Relaxed structures from a DFT study of an adlayer of AlF on Mo(321)

They can include metastable forms and reference structures, such as a clean host or a free molecule. Learned potentials proposed many of the starting structures, and made any amorphous part.

A slab (Al8F8Mo66), relaxed in rev-vdW-DF2 with the first 30 atoms held:
82
Lattice="9.9571 0 0 -1.9914 11.1768 0 0 0 25" pbc="T T F"
Mo 0 0 6
Mo 7.966 1.863 6
Mo 5.974 3.726 6
Mo 3.983 5.588 6
Mo 1.991 7.451 6
Mo 0 9.314 6
Mo 2.987 0.532 6.841
Mo 0.996 2.395 6.841
Mo 8.961 4.258 6.841
Mo 6.97 6.121 6.841
Mo 4.978 7.983 6.841
Mo 2.987 9.846 6.841
Mo 5.974 1.065 7.683
Mo 3.983 2.927 7.683
Mo 1.991 4.79 7.683
Mo 0 6.653 7.683
Mo 7.966 8.516 7.683
Mo 5.974 10.379 7.683
Mo 8.961 1.597 8.525
Mo 6.97 3.46 8.525
Mo 4.978 5.322 8.525
Mo 2.987 7.185 8.525
Mo 0.996 9.048 8.525
Mo -0.996 10.911 8.525
Mo 3.983 0.266 9.366
Mo 1.991 2.129 9.366
Mo 0 3.992 9.366
Mo 7.966 5.854 9.366
Mo 5.974 7.717 9.366
Mo 3.983 9.58 9.366
Mo 6.977 0.795 10.212
Mo 4.986 2.658 10.215
Mo 2.996 4.513 10.204
Mo 1.001 6.4 10.202
Mo -0.986 8.261 10.211
Mo 6.972 10.118 10.212
Mo 0.042 1.311 11.045
Mo 6.012 5.052 11.047
Mo 4.029 6.921 11.047
Mo 8.013 3.179 11.063
Mo 2.027 8.791 11.081
Mo 0.041 10.639 11.065
Mo 3.028 1.83 11.901
Mo 1.027 3.702 11.881
Mo -0.953 5.579 11.873
Mo 7.018 7.419 11.892
Mo 5.008 9.293 11.921
Mo 3.034 11.142 11.918
Mo 5.998 2.425 12.733
Mo 3.974 4.292 12.746
Mo 1.976 6.122 12.66
Mo 7.955 9.844 12.733
Mo 7.961 0.555 12.767
Mo -0.014 7.991 12.752
Mo 9.013 2.971 13.522
Mo 7.032 4.793 13.541
Mo 5 6.629 13.528
Mo 0.986 1.052 13.564
Mo 3.007 8.454 13.594
Mo 1.017 10.327 13.708
Mo 4.091 1.619 14.246
Mo 5.975 9.008 14.223
Mo 2.037 3.457 14.321
Mo 0.121 5.329 14.315
Mo 7.975 7.108 14.26
Mo 4.065 10.912 14.336
Al 2.78 6.04 15.19
Al -1.184 9.761 15.212
Al 8.889 0.545 15.265
Al 6.843 2.391 15.261
Al 4.812 4.22 15.288
Al 0.82 7.843 15.386
Al 2.151 1.162 15.881
Al 1.993 10.298 16.174
F -0.814 8.411 16.376
F 7.973 1.596 16.491
F 5.941 3.428 16.519
F 3.918 5.311 16.497
F 7.649 10.591 16.515
F 3.62 10.594 16.673
F 1.63 8.71 16.929
F 2.859 0.163 17.274

A slab (Al8F8Mo66), relaxed in rev-vdW-DF2 with the first 30 atoms held:
82
Lattice="9.9571 0 0 -1.9914 11.1768 0 0 0 25" pbc="T T F"
Mo 0 0 6
Mo 7.966 1.863 6
Mo 5.974 3.726 6
Mo 3.983 5.588 6
Mo 1.991 7.451 6
Mo 0 9.314 6
Mo 2.987 0.532 6.841
Mo 0.996 2.395 6.841
Mo 8.961 4.258 6.841
Mo 6.97 6.121 6.841
Mo 4.978 7.983 6.841
Mo 2.987 9.846 6.841
Mo 5.974 1.065 7.683
Mo 3.983 2.927 7.683
Mo 1.991 4.79 7.683
Mo 0 6.653 7.683
Mo 7.966 8.516 7.683
Mo 5.974 10.379 7.683
Mo 8.961 1.597 8.525
Mo 6.97 3.46 8.525
Mo 4.978 5.322 8.525
Mo 2.987 7.185 8.525
Mo 0.996 9.048 8.525
Mo -0.996 10.911 8.525
Mo 3.983 0.266 9.366
Mo 1.991 2.129 9.366
Mo 0 3.992 9.366
Mo 7.966 5.854 9.366
Mo 5.974 7.717 9.366
Mo 3.983 9.58 9.366
Mo 6.974 0.798 10.209
Mo 4.979 2.661 10.216
Mo 2.994 4.527 10.215
Mo 1.006 6.399 10.213
Mo -0.984 8.257 10.211
Mo 6.977 10.11 10.207
Mo 0.043 1.308 11.043
Mo 6.01 5.054 11.047
Mo 8.006 3.184 11.051
Mo 4.014 6.919 11.065
Mo 2.03 8.788 11.082
Mo 0.042 10.636 11.07
Mo 3.022 1.84 11.893
Mo 1.032 3.702 11.88
Mo -0.946 5.566 11.888
Mo 7.007 7.417 11.895
Mo 5.018 9.284 11.902
Mo 3.016 11.16 11.895
Mo 8 0.57 12.731
Mo 5.986 2.445 12.737
Mo -0.022 7.996 12.749
Mo 7.948 9.846 12.745
Mo 3.969 4.273 12.756
Mo 1.977 6.148 12.753
Mo 9.004 2.947 13.521
Mo 6.996 4.769 13.532
Mo 5.001 6.627 13.536
Mo 0.991 1.041 13.576
Mo 3.014 8.503 13.63
Mo 1.004 10.348 13.654
Mo 7.952 7.126 14.232
Mo 4.1 10.946 14.211
Mo 4.073 1.584 14.35
Mo 2.024 3.455 14.295
Mo 0.022 5.268 14.256
Mo 5.965 9.011 14.251
Al 8.873 0.523 15.275
Al 6.793 2.311 15.288
Al 4.796 4.163 15.301
Al 2.854 6.089 15.279
Al 0.808 7.901 15.28
Al -1.181 9.76 15.264
Al 2.085 1.262 15.998
Al 2.35 10.456 16.012
F 7.997 1.605 16.489
F 5.981 3.442 16.514
F 3.927 5.256 16.521
F 1.791 6.966 16.523
F -0.379 8.663 16.506
F 7.566 10.495 16.487
F 1.623 1.065 17.589
F 2.154 9.913 17.576

A slab (Al8F8Mo66), relaxed in rev-vdW-DF2 with the first 30 atoms held:
82
Lattice="9.9571 0 0 -1.9914 11.1768 0 0 0 25" pbc="T T F"
Mo 0 0 6
Mo 7.966 1.863 6
Mo 5.974 3.726 6
Mo 3.983 5.588 6
Mo 1.991 7.451 6
Mo 0 9.314 6
Mo 2.987 0.532 6.841
Mo 0.996 2.395 6.841
Mo 8.961 4.258 6.841
Mo 6.97 6.121 6.841
Mo 4.978 7.983 6.841
Mo 2.987 9.846 6.841
Mo 5.974 1.065 7.683
Mo 3.983 2.927 7.683
Mo 1.991 4.79 7.683
Mo 0 6.653 7.683
Mo 7.966 8.516 7.683
Mo 5.974 10.379 7.683
Mo 8.961 1.597 8.525
Mo 6.97 3.46 8.525
Mo 4.978 5.322 8.525
Mo 2.987 7.185 8.525
Mo 0.996 9.048 8.525
Mo -0.996 10.911 8.525
Mo 3.983 0.266 9.366
Mo 1.991 2.129 9.366
Mo 0 3.992 9.366
Mo 7.966 5.854 9.366
Mo 5.974 7.717 9.366
Mo 3.983 9.58 9.366
Mo 6.977 0.809 10.212
Mo 4.988 2.662 10.211
Mo 2.992 4.528 10.209
Mo 1.002 6.382 10.214
Mo -0.989 8.258 10.212
Mo 6.976 10.116 10.211
Mo 2.034 8.773 11.048
Mo 0.04 1.33 11.06
Mo 8 3.188 11.065
Mo 6.021 5.042 11.069
Mo 4.02 6.906 11.051
Mo 0.031 10.649 11.066
Mo 3.033 1.828 11.901
Mo 1.025 3.704 11.893
Mo -0.959 5.562 11.895
Mo 7.009 7.435 11.879
Mo 5.012 9.287 11.883
Mo 3.026 11.157 11.895
Mo 7.944 0.539 12.728
Mo 3.995 4.281 12.713
Mo 0.025 8.019 12.728
Mo 7.946 9.893 12.748
Mo 5.96 2.42 12.784
Mo 1.981 6.155 12.763
Mo 3.022 8.522 13.529
Mo 1.017 10.357 13.534
Mo 1.024 1.05 13.613
Mo 8.966 2.881 13.606
Mo 7.003 4.808 13.603
Mo 4.992 6.624 13.595
Mo 2.063 3.466 14.216
Mo 8.07 7.202 14.233
Mo 3.995 10.849 14.249
Mo 3.969 1.565 14.254
Mo 0.024 5.327 14.31
Mo 5.978 9.027 14.288
Al 8.739 0.396 15.265
Al 6.909 2.419 15.298
Al 4.772 4.13 15.266
Al 2.881 6.08 15.298
Al 0.811 7.896 15.287
Al -1.158 9.787 15.294
Al 0.203 2.997 15.966
Al 6.205 6.753 15.97
F 7.562 1.19 16.495
F 5.861 3.313 16.523
F 3.704 5.003 16.537
F 2 7.174 16.498
F -0.019 9.014 16.513
F 7.819 10.758 16.531
F -0.061 2.697 17.581
F 5.978 6.482 17.596

A slab (Al8F8Mo66), relaxed in rev-vdW-DF2 with the first 30 atoms held:
82
Lattice="9.9571 0 0 -1.9914 11.1768 0 0 0 25" pbc="T T F"
Mo 0 0 6
Mo 7.966 1.863 6
Mo 5.974 3.726 6
Mo 3.983 5.588 6
Mo 1.991 7.451 6
Mo 0 9.314 6
Mo 2.987 0.532 6.841
Mo 0.996 2.395 6.841
Mo 8.961 4.258 6.841
Mo 6.97 6.121 6.841
Mo 4.978 7.983 6.841
Mo 2.987 9.846 6.841
Mo 5.974 1.065 7.683
Mo 3.983 2.927 7.683
Mo 1.991 4.79 7.683
Mo 0 6.653 7.683
Mo 7.966 8.516 7.683
Mo 5.974 10.379 7.683
Mo 8.961 1.597 8.525
Mo 6.97 3.46 8.525
Mo 4.978 5.322 8.525
Mo 2.987 7.185 8.525
Mo 0.996 9.048 8.525
Mo -0.996 10.911 8.525
Mo 3.983 0.266 9.366
Mo 1.991 2.129 9.366
Mo 0 3.992 9.366
Mo 7.966 5.854 9.366
Mo 5.974 7.717 9.366
Mo 3.983 9.58 9.366
Mo 6.979 0.802 10.212
Mo 4.983 2.666 10.209
Mo 2.994 4.527 10.214
Mo 1.005 6.39 10.212
Mo -0.99 8.254 10.209
Mo 6.977 10.115 10.214
Mo 0.037 1.319 11.047
Mo 4.02 6.908 11.047
Mo 8.005 3.187 11.069
Mo 6.014 5.055 11.067
Mo 2.031 8.775 11.069
Mo 0.04 10.643 11.068
Mo 3.02 1.836 11.881
Mo 1.025 3.702 11.894
Mo -0.946 5.561 11.897
Mo 7.003 7.425 11.881
Mo 5.008 9.29 11.894
Mo 3.036 11.149 11.897
Mo 5.992 2.441 12.729
Mo 3.96 4.283 12.729
Mo 0.018 8.029 12.729
Mo 7.942 9.871 12.729
Mo 7.956 0.546 12.77
Mo 1.982 6.134 12.77
Mo 8.983 2.924 13.534
Mo 3.009 8.512 13.535
Mo 1.005 1.026 13.601
Mo 7.002 4.782 13.613
Mo 4.988 6.614 13.601
Mo 1.028 10.37 13.613
Mo 4.064 1.602 14.209
Mo 8.047 7.19 14.209
Mo 1.981 3.435 14.28
Mo 0.011 5.295 14.276
Mo 5.964 9.024 14.28
Mo 3.994 10.884 14.276
Al 8.877 0.522 15.286
Al 6.805 2.335 15.28
Al 4.741 4.103 15.292
Al 2.902 6.109 15.287
Al 0.831 7.923 15.28
Al -1.232 9.693 15.291
Al 2.227 1.131 15.966
Al 6.211 6.72 15.966
F 7.93 1.541 16.505
F 5.871 3.334 16.533
F 3.637 4.969 16.529
F 1.956 7.13 16.504
F -0.104 8.921 16.533
F 7.62 10.557 16.528
F 1.976 0.866 17.589
F 5.958 6.454 17.589

A slab (Al10F10Mo66), relaxed in rev-vdW-DF2 with the first 30 atoms held:
86
Lattice="9.9571 0 0 -1.9914 11.1768 0 0 0 25" pbc="T T F"
Mo 0 0 6
Mo 7.966 1.863 6
Mo 5.974 3.726 6
Mo 3.983 5.588 6
Mo 1.991 7.451 6
Mo 0 9.314 6
Mo 2.987 0.532 6.841
Mo 0.996 2.395 6.841
Mo 8.961 4.258 6.841
Mo 6.97 6.121 6.841
Mo 4.978 7.983 6.841
Mo 2.987 9.846 6.841
Mo 5.974 1.065 7.683
Mo 3.983 2.927 7.683
Mo 1.991 4.79 7.683
Mo 0 6.653 7.683
Mo 7.966 8.516 7.683
Mo 5.974 10.379 7.683
Mo 8.961 1.597 8.525
Mo 6.97 3.46 8.525
Mo 4.978 5.322 8.525
Mo 2.987 7.185 8.525
Mo 0.996 9.048 8.525
Mo -0.996 10.911 8.525
Mo 3.983 0.266 9.366
Mo 1.991 2.129 9.366
Mo 0 3.992 9.366
Mo 7.966 5.854 9.366
Mo 5.974 7.717 9.366
Mo 3.983 9.58 9.366
Mo 6.971 0.802 10.188
Mo 4.975 2.663 10.186
Mo 2.985 4.538 10.214
Mo 1.004 6.387 10.232
Mo -0.981 8.25 10.221
Mo 6.981 10.102 10.206
Mo 8.005 3.198 11.046
Mo 6.014 5.054 11.033
Mo 0.038 1.325 11.055
Mo 4.009 6.928 11.052
Mo 2.027 8.775 11.079
Mo 0.034 10.648 11.069
Mo 3.006 1.831 11.879
Mo 1.02 3.698 11.896
Mo -0.955 5.556 11.924
Mo 6.983 7.422 11.91
Mo 5.008 9.309 11.873
Mo 3.009 11.162 11.87
Mo 5.959 2.408 12.633
Mo 3.97 4.275 12.642
Mo 7.972 0.545 12.65
Mo -0.017 7.992 12.731
Mo 7.936 9.841 12.701
Mo 2.018 6.14 12.855
Mo 5.025 6.669 13.506
Mo 3.064 8.543 13.54
Mo 8.908 2.892 13.622
Mo 6.932 4.757 13.6
Mo 1.006 10.37 13.625
Mo 0.989 1.05 13.655
Mo 4.077 1.64 14.311
Mo 2.013 3.402 14.281
Mo 0.014 5.238 14.317
Mo 4.105 10.955 14.288
Mo 8.019 7.119 14.393
Mo 6.043 9.012 14.373
Al 8.675 0.366 15.216
Al 6.612 2.303 15.231
Al 4.586 4.258 15.158
Al 0.959 7.62 15.19
Al -1.186 9.576 15.212
Al 2.399 10.03 15.985
Al 2.214 0.693 16.145
Al 0.126 2.69 16.156
Al 7.95 4.677 16.17
Al 5.842 6.855 16.33
F 4.641 5.431 16.56
F 1.729 8.447 16.698
F 9.017 1.285 16.794
F 6.912 3.238 16.808
F -0.846 10.466 16.799
F 1.456 1.952 17.248
F -0.664 3.944 17.243
F 1.556 11.127 17.215
F 7.117 5.859 17.268
F 5.258 7.948 17.458

A slab (Al10F10Mo66), relaxed in rev-vdW-DF2 with the first 30 atoms held:
86
Lattice="9.9571 0 0 -1.9914 11.1768 0 0 0 25" pbc="T T F"
Mo 0 0 6
Mo 7.966 1.863 6
Mo 5.974 3.726 6
Mo 3.983 5.588 6
Mo 1.991 7.451 6
Mo 0 9.314 6
Mo 2.987 0.532 6.841
Mo 0.996 2.395 6.841
Mo 8.961 4.258 6.841
Mo 6.97 6.121 6.841
Mo 4.978 7.983 6.841
Mo 2.987 9.846 6.841
Mo 5.974 1.065 7.683
Mo 3.983 2.927 7.683
Mo 1.991 4.79 7.683
Mo 0 6.653 7.683
Mo 7.966 8.516 7.683
Mo 5.974 10.379 7.683
Mo 8.961 1.597 8.525
Mo 6.97 3.46 8.525
Mo 4.978 5.322 8.525
Mo 2.987 7.185 8.525
Mo 0.996 9.048 8.525
Mo -0.996 10.911 8.525
Mo 3.983 0.266 9.366
Mo 1.991 2.129 9.366
Mo 0 3.992 9.366
Mo 7.966 5.854 9.366
Mo 5.974 7.717 9.366
Mo 3.983 9.58 9.366
Mo 6.977 0.806 10.223
Mo 4.988 2.658 10.222
Mo 2.992 4.514 10.202
Mo 0.992 6.386 10.19
Mo -1 8.254 10.199
Mo 6.972 10.124 10.207
Mo 4.023 6.909 11.047
Mo 2.026 8.789 11.041
Mo 0.039 10.644 11.041
Mo 0.043 1.343 11.078
Mo 8.006 3.192 11.078
Mo 6.013 5.049 11.062
Mo 3.022 1.831 11.911
Mo 1.03 3.704 11.894
Mo -0.967 5.549 11.878
Mo 6.999 7.416 11.872
Mo 5.01 9.276 11.89
Mo 3.016 11.151 11.925
Mo 2.001 6.139 12.634
Mo -0.006 7.998 12.647
Mo 3.968 4.254 12.689
Mo 7.95 9.872 12.676
Mo 7.939 0.547 12.758
Mo 5.965 2.399 12.763
Mo 1.046 1.071 13.537
Mo 9.008 2.903 13.64
Mo 6.985 4.769 13.612
Mo 4.968 6.619 13.632
Mo 2.956 8.491 13.585
Mo 0.993 10.361 13.621
Mo 2.05 3.461 14.31
Mo 0.136 5.35 14.3
Mo 8.073 7.198 14.292
Mo 6.014 8.968 14.272
Mo 3.995 10.831 14.31
Mo 4.079 1.586 14.378
Al 8.817 0.414 15.242
Al 4.742 4.113 15.242
Al 2.707 5.997 15.21
Al 0.71 7.867 15.228
Al -1.211 9.71 15.151
Al 6.809 2.308 15.402
Al 8.317 4.737 16.029
Al 6.102 6.506 16.139
Al 4.006 8.416 16.125
Al 1.736 10.424 16.287
F 7.642 1 16.496
F 7.957 10.777 16.454
F 5.114 5.075 16.814
F 3 6.976 16.782
F 0.882 8.82 16.831
F 7.448 3.399 16.869
F 7.5 5.968 17.19
F 5.347 7.771 17.233
F 3.238 9.684 17.152
F 3.2 0.388 17.392

A slab (Al10F10Mo66), relaxed in rev-vdW-DF2 with the first 30 atoms held:
86
Lattice="9.9571 0 0 -1.9914 11.1768 0 0 0 25" pbc="T T F"
Mo 0 0 6
Mo 7.966 1.863 6
Mo 5.974 3.726 6
Mo 3.983 5.588 6
Mo 1.991 7.451 6
Mo 0 9.314 6
Mo 2.987 0.532 6.841
Mo 0.996 2.395 6.841
Mo 8.961 4.258 6.841
Mo 6.97 6.121 6.841
Mo 4.978 7.983 6.841
Mo 2.987 9.846 6.841
Mo 5.974 1.065 7.683
Mo 3.983 2.927 7.683
Mo 1.991 4.79 7.683
Mo 0 6.653 7.683
Mo 7.966 8.516 7.683
Mo 5.974 10.379 7.683
Mo 8.961 1.597 8.525
Mo 6.97 3.46 8.525
Mo 4.978 5.322 8.525
Mo 2.987 7.185 8.525
Mo 0.996 9.048 8.525
Mo -0.996 10.911 8.525
Mo 3.983 0.266 9.366
Mo 1.991 2.129 9.366
Mo 0 3.992 9.366
Mo 7.966 5.854 9.366
Mo 5.974 7.717 9.366
Mo 3.983 9.58 9.366
Mo 6.984 0.793 10.226
Mo 4.99 2.659 10.205
Mo 2.995 4.519 10.191
Mo 0.995 6.404 10.203
Mo -0.985 8.254 10.218
Mo 6.978 10.124 10.224
Mo 6.005 5.059 11.049
Mo 4.019 6.919 11.038
Mo 0.019 1.337 11.074
Mo 7.997 3.188 11.066
Mo 2.011 8.796 11.063
Mo 0.035 10.64 11.06
Mo 3.008 1.834 11.886
Mo 1.016 3.713 11.853
Mo -0.971 5.564 11.88
Mo 7.003 7.422 11.902
Mo 5 9.289 11.898
Mo 3.026 11.167 11.889
Mo 3.984 4.266 12.648
Mo 1.982 6.123 12.636
Mo 5.983 2.394 12.715
Mo 7.958 9.848 12.701
Mo 8.007 0.54 12.838
Mo 0.015 7.988 12.806
Mo 1.014 1.085 13.542
Mo 2.965 8.511 13.526
Mo 8.996 2.958 13.626
Mo 6.925 4.771 13.624
Mo 4.933 6.659 13.622
Mo 0.986 10.391 13.621
Mo 2.164 3.441 14.326
Mo 0.015 5.331 14.258
Mo 7.978 7.12 14.281
Mo 6.009 8.997 14.328
Mo 4.07 10.819 14.309
Mo 4.099 1.608 14.355
Al 2.644 5.986 15.127
Al -1.091 9.505 15.139
Al 6.916 2.045 15.196
Al 4.735 4.096 15.21
Al 0.319 3.094 16.048
Al 1.886 0.851 16.095
Al 7.987 4.551 16.11
Al 3.92 8.406 16.128
Al 2.172 10.534 16.055
Al 5.992 6.493 16.152
F 2.738 7 16.624
F -1.153 10.542 16.635
F 7.089 3.011 16.774
F 4.952 5.029 16.791
F 3.156 0.27 17.294
F 0.886 1.867 17.271
F -0.617 4.059 17.28
F 7.277 5.784 17.272
F 5.145 7.665 17.292
F 2.924 9.44 17.307

A slab (Al12F12Mo66), relaxed in rev-vdW-DF2 with the first 30 atoms held:
90
Lattice="9.9571 0 0 -1.9914 11.1768 0 0 0 25" pbc="T T F"
Mo 0 0 6
Mo 7.966 1.863 6
Mo 5.974 3.726 6
Mo 3.983 5.588 6
Mo 1.991 7.451 6
Mo 0 9.314 6
Mo 2.987 0.532 6.841
Mo 0.996 2.395 6.841
Mo 8.961 4.258 6.841
Mo 6.97 6.121 6.841
Mo 4.978 7.983 6.841
Mo 2.987 9.846 6.841
Mo 5.974 1.065 7.683
Mo 3.983 2.927 7.683
Mo 1.991 4.79 7.683
Mo 0 6.653 7.683
Mo 7.966 8.516 7.683
Mo 5.974 10.379 7.683
Mo 8.961 1.597 8.525
Mo 6.97 3.46 8.525
Mo 4.978 5.322 8.525
Mo 2.987 7.185 8.525
Mo 0.996 9.048 8.525
Mo -0.996 10.911 8.525
Mo 3.983 0.266 9.366
Mo 1.991 2.129 9.366
Mo 0 3.992 9.366
Mo 7.966 5.854 9.366
Mo 5.974 7.717 9.366
Mo 3.983 9.58 9.366
Mo 6.971 0.799 10.204
Mo 4.98 2.661 10.204
Mo 2.988 4.524 10.204
Mo 0.997 6.387 10.204
Mo -0.995 8.25 10.204
Mo 6.971 10.112 10.204
Mo 0.038 1.337 11.057
Mo 8.004 3.2 11.057
Mo 6.012 5.062 11.057
Mo 4.021 6.925 11.058
Mo 2.029 8.788 11.057
Mo 0.037 10.651 11.057
Mo 3.014 1.825 11.888
Mo 1.023 3.688 11.888
Mo -0.969 5.551 11.888
Mo 6.997 7.414 11.887
Mo 5.006 9.277 11.887
Mo 3.015 11.139 11.888
Mo 7.959 0.538 12.67
Mo 5.968 2.401 12.67
Mo 3.976 4.264 12.671
Mo 1.984 6.126 12.671
Mo -0.007 7.989 12.67
Mo 7.959 9.851 12.67
Mo 1.001 1.049 13.639
Mo 8.967 2.912 13.64
Mo 6.976 4.776 13.64
Mo 4.984 6.639 13.639
Mo 2.993 8.501 13.639
Mo 1.001 10.363 13.639
Mo 4.118 1.554 14.341
Mo 2.126 3.417 14.341
Mo 0.136 5.28 14.342
Mo 8.101 7.143 14.342
Mo 6.11 9.005 14.342
Mo 4.118 10.868 14.341
Al 8.689 0.349 15.22
Al 6.698 2.212 15.22
Al 4.707 4.076 15.22
Al 2.715 5.939 15.219
Al 0.724 7.801 15.22
Al -1.268 9.663 15.22
Al 2.15 0.812 16.13
Al 0.159 2.675 16.131
Al 8.125 4.538 16.13
Al 6.134 6.402 16.13
Al 4.143 8.265 16.13
Al 2.151 10.128 16.13
F 9.047 1.26 16.789
F 7.055 3.123 16.789
F 5.065 4.988 16.788
F 3.074 6.85 16.788
F 1.083 8.713 16.788
F -0.91 10.574 16.789
F 3.438 0.175 17.28
F 1.447 2.037 17.279
F -0.545 3.9 17.279
F 7.422 5.764 17.279
F 5.431 7.628 17.279
F 3.439 9.49 17.279

A slab (Al12F12Mo66), relaxed in rev-vdW-DF2 with the first 30 atoms held:
90
Lattice="9.9571 0 0 -1.9914 11.1768 0 0 0 25" pbc="T T F"
Mo 0 0 6
Mo 7.966 1.863 6
Mo 5.974 3.726 6
Mo 3.983 5.588 6
Mo 1.991 7.451 6
Mo 0 9.314 6
Mo 2.987 0.532 6.841
Mo 0.996 2.395 6.841
Mo 8.961 4.258 6.841
Mo 6.97 6.121 6.841
Mo 4.978 7.983 6.841
Mo 2.987 9.846 6.841
Mo 5.974 1.065 7.683
Mo 3.983 2.927 7.683
Mo 1.991 4.79 7.683
Mo 0 6.653 7.683
Mo 7.966 8.516 7.683
Mo 5.974 10.379 7.683
Mo 8.961 1.597 8.525
Mo 6.97 3.46 8.525
Mo 4.978 5.322 8.525
Mo 2.987 7.185 8.525
Mo 0.996 9.048 8.525
Mo -0.996 10.911 8.525
Mo 3.983 0.266 9.366
Mo 1.991 2.129 9.366
Mo 0 3.992 9.366
Mo 7.966 5.854 9.366
Mo 5.974 7.717 9.366
Mo 3.983 9.58 9.366
Mo 6.97 0.796 10.199
Mo 4.979 2.663 10.199
Mo 2.988 4.531 10.204
Mo 0.996 6.395 10.209
Mo -0.99 8.245 10.218
Mo 6.975 10.107 10.203
Mo 0.035 1.334 11.051
Mo 7.996 3.203 11.051
Mo 6.008 5.069 11.059
Mo 4.016 6.926 11.066
Mo 2.03 8.784 11.065
Mo 0.043 10.64 11.06
Mo 3.015 1.826 11.872
Mo 1.018 3.69 11.865
Mo -0.978 5.559 11.909
Mo 6.998 7.425 11.901
Mo 5.006 9.281 11.88
Mo 3.017 11.137 11.882
Mo 7.963 0.537 12.654
Mo 5.963 2.401 12.662
Mo 3.966 4.259 12.658
Mo 1.967 6.129 12.683
Mo 7.985 9.854 12.669
Mo 0.006 7.985 12.754
Mo 0.998 1.054 13.613
Mo 8.95 2.903 13.616
Mo 6.937 4.779 13.627
Mo 4.979 6.638 13.644
Mo 3 8.508 13.648
Mo 1.017 10.37 13.617
Mo 4.111 1.55 14.336
Mo 2.09 3.397 14.312
Mo 0.046 5.218 14.304
Mo 6.173 9.034 14.341
Mo 4.119 10.901 14.346
Mo 8.109 7.146 14.401
Al 2.772 5.902 15.136
Al 8.706 0.386 15.206
Al 6.697 2.246 15.215
Al 4.668 4.043 15.218
Al -1.222 9.687 15.222
Al 0.81 7.757 15.381
Al 2.127 0.936 16.138
Al 0.122 2.794 16.147
Al 5.905 6.414 16.15
Al 4.325 8.653 16.067
Al 2.16 10.266 16.149
Al 8.058 4.653 16.151
F 1.925 6.653 16.556
F 9.024 1.345 16.763
F 7.023 3.195 16.775
F 4.928 4.936 16.822
F 1.007 8.944 16.791
F -0.93 10.688 16.762
F 3.422 0.322 17.288
F 1.399 2.141 17.298
F -0.617 3.999 17.305
F 7.248 5.852 17.275
F 5 7.503 17.32
F 3.397 9.574 17.335

A slab (Al12F12Mo66), relaxed in rev-vdW-DF2 with the first 30 atoms held:
90
Lattice="9.9571 0 0 -1.9914 11.1768 0 0 0 25" pbc="T T F"
Mo 0 0 6
Mo 7.966 1.863 6
Mo 5.974 3.726 6
Mo 3.983 5.588 6
Mo 1.991 7.451 6
Mo 0 9.314 6
Mo 2.987 0.532 6.841
Mo 0.996 2.395 6.841
Mo 8.961 4.258 6.841
Mo 6.97 6.121 6.841
Mo 4.978 7.983 6.841
Mo 2.987 9.846 6.841
Mo 5.974 1.065 7.683
Mo 3.983 2.927 7.683
Mo 1.991 4.79 7.683
Mo 0 6.653 7.683
Mo 7.966 8.516 7.683
Mo 5.974 10.379 7.683
Mo 8.961 1.597 8.525
Mo 6.97 3.46 8.525
Mo 4.978 5.322 8.525
Mo 2.987 7.185 8.525
Mo 0.996 9.048 8.525
Mo -0.996 10.911 8.525
Mo 3.983 0.266 9.366
Mo 1.991 2.129 9.366
Mo 0 3.992 9.366
Mo 7.966 5.854 9.366
Mo 5.974 7.717 9.366
Mo 3.983 9.58 9.366
Mo 6.974 0.805 10.218
Mo 4.986 2.66 10.216
Mo 2.997 4.515 10.21
Mo 0.999 6.382 10.194
Mo -0.996 8.254 10.197
Mo 6.971 10.122 10.206
Mo 2.018 8.792 11.05
Mo 0.032 1.339 11.069
Mo 8.003 3.192 11.074
Mo 6.016 5.049 11.061
Mo 4.019 6.918 11.052
Mo 0.026 10.656 11.057
Mo 3.005 1.849 11.91
Mo 1.024 3.708 11.885
Mo -0.967 5.555 11.87
Mo 6.997 7.408 11.866
Mo 4.996 9.283 11.875
Mo 3.002 11.151 11.885
Mo -0.01 7.984 12.64
Mo 7.943 0.533 12.737
Mo 5.981 2.402 12.746
Mo 4.022 4.271 12.727
Mo 2.011 6.127 12.65
Mo 7.935 9.856 12.666
Mo 0.972 1.064 13.604
Mo 8.988 2.918 13.623
Mo 4.996 6.645 13.586
Mo 2.948 8.504 13.599
Mo 0.952 10.357 13.629
Mo 7.005 4.778 13.653
Mo 4.086 1.519 14.313
Mo 8.066 7.177 14.324
Mo 5.993 8.956 14.289
Mo 4.013 10.813 14.311
Mo 2.204 3.481 14.405
Mo 0.202 5.338 14.357
Al 2.761 6.029 15.214
Al 0.682 7.847 15.221
Al -1.268 9.665 15.154
Al 8.749 0.317 15.276
Al 6.815 2.203 15.272
Al 4.827 4.115 15.357
Al 0.182 3.117 16.048
Al 2.14 1.268 16.067
Al 8.255 5.012 16.073
Al 6.153 6.704 16.198
Al 4.083 8.537 16.188
Al 1.882 10.28 16.169
F 7.838 10.608 16.545
F 7.825 1.276 16.564
F 5.808 3.009 16.568
F 4.994 5.356 16.75
F 3.045 7.071 16.742
F 0.942 8.766 16.82
F 2.899 0.173 17.322
F 0.923 1.969 17.279
F 8.95 3.812 17.285
F 5.368 7.901 17.349
F 3.228 9.716 17.302
F 7.369 5.943 17.373
